Relaxed structures from a DFT study of the gas-phase ligand exchange RhH(CO)4 + Al(CH3)3 → Rh(CH3)(CO)4 + AlH(CH3)2

They can include metastable forms and fragments. Learned potentials proposed many of the starting structures.

A free molecule (5 C, 3 H, 4 O and 1 Rh atoms, singlet), relaxed in ωB97X-D3(BJ):
13
pbc="F F F"
Rh 0.124 0.329 -0.348
C -0.41 -1.091 1.152
H -0.015 -2.084 0.898
H -1.503 -1.163 1.24
H 0 -0.791 2.127
C -0.86 1.592 0.788
O -1.442 2.268 1.495
C -0.886 -0.859 -1.541
O -1.483 -1.59 -2.175
C 1.964 -0.154 0.139
O 3.001 -0.481 0.472
C 0.614 1.634 -1.725
O 0.895 2.39 -2.523
